Relaxed structures from a DFT study of a free-standing (110) film of 6 cation layers cut from tetragonal (P42/nmc) HfO2; indexed on a 3.6 × 3.6 × 5.2 Å cell, with 2 × (O replaced by NH) on each face per 26 Å² cell

They can include metastable forms, forms that only their symmetry keeps from distorting, and reference structures, such as a clean host or a free molecule. Many lattices were held, and may come from another functional. Learned potentials proposed many of the starting structures, and made any amorphous part.

A film (4 H, 12 Hf, 4 N and 20 O atoms), relaxed in r2SCAN+rVV10:
40
Lattice="5.0421 0 0 0 5.1571 0 0 0 30.9" pbc="T T F"
H 1.267 1.331 6.995
H 3.79 3.826 6.994
N 1.275 1.308 8.015
N 3.777 3.844 8.014
Hf 2.525 5.153 9.084
Hf 0.004 2.575 9.17
O 3.814 1.192 10.112
O 1.236 3.958 10.112
O 1.251 1.378 10.603
O 3.799 3.772 10.601
Hf 2.525 2.575 11.626
Hf 0.004 5.154 11.65
O 3.824 1.495 12.768
O 1.224 3.655 12.767
O 1.232 1.033 13.053
O 3.815 4.117 13.051
Hf 0.003 2.575 14.135
Hf 2.525 5.153 14.232
O 3.784 3.565 15.449
O 3.783 1.055 15.452
O 1.262 1.585 15.451
O 1.263 4.095 15.451
Hf 0.003 5.154 16.669
Hf 2.524 2.576 16.766
O 1.294 1.035 17.849
O 3.753 4.117 17.847
O 3.746 1.495 18.134
O 1.302 3.657 18.133
Hf 0.003 2.575 19.275
Hf 2.524 5.154 19.251
O 1.277 1.378 20.299
O 3.773 3.775 20.298
O 3.757 1.194 20.789
O 1.293 3.959 20.789
Hf 2.525 2.576 21.731
Hf 0.004 5.155 21.816
N 1.255 1.308 22.886
N 3.795 3.844 22.885
H 1.266 1.327 23.906
H 3.786 3.824 23.906

A film (4 H, 12 Hf, 4 N and 20 O atoms), relaxed in r2SCAN+rVV10:
40
Lattice="5.0421 0 0 0 5.1571 0 0 0 30.9" pbc="T T F"
H 4.379 4.292 7
H 3.264 3.174 7.364
N 3.892 3.865 7.79
O 1.524 1.541 7.907
Hf 2.594 0.244 8.961
Hf 0.317 2.663 9.153
O 4.224 1.056 9.681
N 1.554 4.029 9.989
O 1.555 1.43 10.504
O 4.122 3.656 10.648
Hf 0.259 0.046 11.413
Hf 2.606 2.779 11.671
O 3.973 1.358 12.302
O 1.121 3.788 12.705
O 1.346 1.163 13.039
O 3.605 3.784 13.291
Hf 4.926 2.301 13.982
Hf 2.247 4.916 14.321
O 3.365 1.417 14.95
O 0.912 3.605 15.285
O 0.912 1.027 15.616
O 3.366 3.995 15.95
Hf 2.247 2.337 16.58
Hf 4.927 4.879 16.92
O 3.605 1.204 17.609
O 1.348 3.742 17.862
O 1.122 1.21 18.196
O 3.973 3.935 18.599
Hf 2.606 0.2 19.229
Hf 0.26 2.623 19.488
O 4.123 1.076 20.252
O 1.556 4.007 20.397
N 1.555 1.449 20.911
O 4.225 3.633 21.22
Hf 0.319 0.083 21.748
Hf 2.595 2.821 21.939
O 1.525 4.119 22.993
N 3.893 1.285 23.11
H 3.265 0.594 23.536
H 4.38 1.712 23.9

A film (4 H, 12 Hf, 4 N and 20 O atoms), relaxed in r2SCAN+rVV10:
40
Lattice="5.0421 0 0 0 5.1571 0 0 0 31.4" pbc="T T F"
H 4.001 4.317 7.003
H 2.781 3.317 7.353
O 1.176 1.79 7.717
N 3.461 3.947 7.79
Hf 2.217 0.539 8.807
Hf 5.017 2.708 9.081
O 1.039 4.32 9.508
O 3.948 1.067 9.556
N 1.315 1.637 10.448
O 3.906 3.612 10.708
Hf 0.038 0.127 11.212
Hf 2.524 2.624 11.838
O 1.397 4.281 12.323
O 3.678 0.989 12.391
O 1.33 1.676 13.399
O 3.633 3.542 13.513
Hf 2.5 0.042 13.965
Hf 5.016 2.584 14.643
O 1.109 4.252 15.107
O 3.876 0.932 15.185
O 1.166 1.648 16.215
O 3.932 3.485 16.293
Hf 0.026 5.153 16.757
Hf 2.542 2.538 17.435
O 1.408 4.195 17.887
O 3.712 0.904 18.001
O 1.363 1.591 19.008
O 3.644 3.456 19.077
Hf 2.518 5.113 19.562
Hf 5.003 2.453 20.188
O 1.136 4.125 20.692
N 3.726 0.943 20.952
O 1.093 1.513 21.843
O 4.002 3.417 21.892
Hf 0.025 5.029 22.319
Hf 2.825 2.041 22.593
N 1.581 3.79 23.61
O 3.865 0.79 23.682
H 2.26 4.42 24.047
H 1.041 3.42 24.397
